Relaxed structures from a DFT study of a free-standing (0001) film of 4 cation layers cut from hexagonal (P-3m1) La2O3; indexed on a 3.9 × 3.9 × 6.1 Å cell, at +2% biaxial strain, bare

They can include metastable forms, forms that only their symmetry keeps from distorting, and reference structures, such as a clean host or a free molecule. Many lattices were held, and may come from another functional. Learned potentials proposed many of the starting structures, and made any amorphous part.

A bulk crystal (La2O3), relaxed in r2SCAN+rVV10 with the lattice of the film's plane held:
{"group": "P-3m1", "cell": {"a": 4.006, "c": 5.916}, "sites": [["La", "2d", "1/3", "2/3", 0.2441], ["O", "1a", 0, 0, 0], ["O", "2d", "1/3", "2/3", 0.6505]]}

A film (4 La and 6 O atoms), relaxed in r2SCAN+rVV10:
10
Lattice="4.006 0 0 2.003 3.4693 0 0 0 23.9" pbc="T T F"
O 2.211 1.038 6.991
La 4.216 2.192 7.546
O 2.21 3.355 9.006
La 2.211 1.041 10.434
O 4.214 2.198 11.058
O 2.211 1.042 12.842
La 4.214 2.199 13.466
O 2.211 3.355 14.894
La 2.21 1.048 16.354
O 4.214 2.202 16.909

A film (4 La and 6 O atoms), relaxed in r2SCAN+rVV10:
10
Lattice="4.006 0 0 2.003 3.4693 0 0 0 24.8" pbc="T T F"
O 2.025 1.16 6.991
La 0.022 0.004 7.412
O 0.019 0.002 9.527
La 2.022 1.159 10.881
O 4.025 2.315 11.541
O 2.022 1.159 13.259
La 4.025 2.315 13.919
O 0.02 0.002 15.273
La 0.021 0.001 17.388
O 4.026 2.314 17.809
